Relaxed structures: CdSe/InAs on CdSe(110)

Each layer is strained to the substrate's lattice, and an alloy is one quasirandom cell.

A superlattice of the two layers (As8Cd8In8Se8), relaxed in r2SCAN:
32
Lattice="4.324 0 0 0 6.115 0 0 0 34.4554" pbc="T T T"
Cd 0 6.107 1.016
Se 2.162 4.519 1.078
Cd 2.162 2.959 3.241
Se 0 1.432 3.252
Se 2.162 4.501 5.394
Cd 0 6.03 5.417
Se 0 1.449 7.573
Cd 2.162 2.978 7.561
Se 2.162 4.506 9.723
Cd 0 6.036 9.735
Se 0 1.443 11.902
Cd 2.162 2.973 11.879
Se 2.162 4.49 14.044
Cd 0 6.016 14.054
Se 0 1.461 16.218
Cd 2.162 3.05 16.28
As 2.162 4.638 18.349
In 0 -0.001 18.452
As 0 1.633 20.513
In 2.162 3.154 20.513
In 0 0.084 22.654
As 2.162 4.678 22.666
As 0 1.62 24.8
In 2.162 3.139 24.808
In 0 0.081 26.943
As 2.162 4.677 26.952
As 0 1.62 29.085
In 2.162 3.142 29.097
In 0 0.097 31.238
As 2.162 4.69 31.238
In 2.162 3.057 33.299
As 0 1.581 33.402
